Relaxed point defects in CaNd2Pd2 (P4/mbm)

Each is one defect in a periodic cell, named by the atoms that it adds and removes. Nearby atoms may have rearranged, and its site needn't be the most stable one. Unless it was free, the lattice is the bulk crystal's, which may come from another functional.

One interstitial H atom (Ca4HNd8Pd8), relaxed in r2SCAN with the lattice free:
21
Lattice="0 0 8.123 -0.0188 -7.8676 4.0615 8.1654 7.8862 -8.123" pbc="T T T"
Pd 7.068 4.936 -4.056
Ca 4.087 3.917 -4.019
Nd 5.442 -1.237 -2.004
Nd 6.831 2.656 -2.004
Pd 3.035 -1.035 0.046
Pd 5.157 1.012 0.021
Ca 4.087 3.917 0.011
Pd 7.068 4.936 0.048
Nd 1.343 -2.694 2.057
Nd 5.404 -1.26 2.057
Nd 2.722 1.349 2.057
Nd 6.823 2.64 2.057
Pd 0.98 -5.017 3.973
Pd 3.035 -1.035 4.068
Ca 0.033 -0.06 4.102
Pd 5.157 1.012 4.094
H 3.276 -4.228 6.119
Nd 1.407 -2.799 6.119
Nd 2.757 1.213 6.119
Ca 0.033 -0.06 8.136
Pd 0.98 -5.017 8.265
